Relaxed surfaces of ScSbO4 (I-4m2)

Miller indices refer to the conventional cell with roughly a = 4.0 Å, c = 10.1 Å. A slab's termination, or an adsorbate's site, needn't be the most stable one. Unless it was free, the lattice is the bulk crystal's, which may come from another functional.

A (101) slab (16 O, 4 Sb and 4 Sc atoms), relaxed in r2SCAN with the first 10 atoms held:
24
Lattice="3.9191 0 0 -1.9596 5.552 0 0 0 28.2887" pbc="T T F"
Sc 1.96 2.785 11.898
O 0 3.387 12.126
O 1.96 4.857 12.68
Sb 0 5.216 12.815
O 1.96 1.492 13.505
O 0 4.882 14.784
Sc 1.96 1.402 15.565
O 0 2.004 15.792
O 1.96 3.474 16.347
Sb 0 3.832 16.482
O 1.96 2.211 7.519
Sc 1.96 4.063 8.287
O 0 4.783 8.292
O 0 0.634 9.089
Sb 1.96 1.074 9.072
O 1.96 2.909 9.928
O 1.96 0.711 11.124
O 1.96 0.061 17.298
O 0 3.366 18.439
Sc 0 5.381 19.367
O 0 0.474 19.601
Sb 0 2.358 20.069
O 1.96 1.886 20.222
O 0 4.016 20.936

A (112) slab (20 O, 5 Sb and 5 Sc atoms), relaxed in r2SCAN:
30
Lattice="5.5425 0 0 0 5.8876 0 0 0 26.7649" pbc="T T F"
O 5.321 1.583 7.446
O 4.139 4.696 7.623
Sc 5.366 3.339 8.488
Sb 4.32 0.435 8.591
O 4.187 2.159 9.602
O 0.012 5.304 9.655
O 2.727 0.159 9.797
O 1.417 3.268 9.921
Sb 1.452 4.95 10.929
Sc 2.728 2.038 10.967
O 1.41 0.769 11.875
O 2.838 3.977 11.956
O 0.08 4.591 12.356
O 4.145 1.89 12.496
Sc 0.008 0.67 13.382
Sb 4.225 3.614 13.382
O 4.145 5.338 14.269
O 0.08 2.637 14.409
O 2.838 3.251 14.809
O 1.41 0.571 14.89
Sb 1.452 2.278 15.836
Sc 2.728 5.19 15.798
O 1.417 3.959 16.844
O 2.727 1.181 16.967
O 0.012 1.924 17.11
O 4.187 5.069 17.163
Sb 4.32 0.905 18.174
Sc 5.366 3.889 18.277
O 4.139 2.532 19.142
O 5.321 5.644 19.319

A (213) slab (28 O, 7 Sb and 7 Sc atoms), relaxed in r2SCAN with the first 17 atoms held:
42
Lattice="5.8876 0 0 1.3044 8.6658 0 0 0 26.5562" pbc="T T F"
O 3.194 2.178 11.086
O 2.059 5.007 11.287
Sc 1.974 0.589 11.578
Sb 4.918 1.918 11.969
O 5.908 6.2 12.141
O 3.928 0.295 12.578
O 3.194 7.495 12.65
O 0.755 1.659 12.851
Sc 1.974 5.906 13.141
Sb 4.918 7.236 13.532
O 4.604 2.852 13.705
O 3.928 5.612 14.141
O 1.89 4.147 14.214
O 6.642 6.976 14.415
Sc 0.67 2.558 14.705
Sb 3.614 3.887 15.096
O 4.604 8.169 15.269
O 2.777 7.853 7.496
O 4.551 0.212 8.049
Sc 4.522 7.406 8.484
Sb 1.614 8.425 8.891
O 1.377 4.098 9.078
O 4.491 5.428 9.332
O 6.492 6.907 9.509
O 3.341 8.204 9.899
Sc 3.145 3.975 9.989
Sb 6.215 5.141 10.328
O 5.961 0.946 10.521
O 5.16 3.667 11.088
O 0.605 0.804 15.81
O 2.564 2.306 15.821
O 5.3 3.585 16.075
Sc 6.49 7.971 16.303
Sb 2.335 0.478 16.612
O 3.274 4.92 16.732
O 6.42 6.21 17.223
O 2.505 7.711 17.487
O 3.922 0.39 17.598
Sc 5.241 4.714 17.892
Sb 2.258 5.767 18.129
O 1.114 4.44 18.886
O 3.883 5.619 19.098
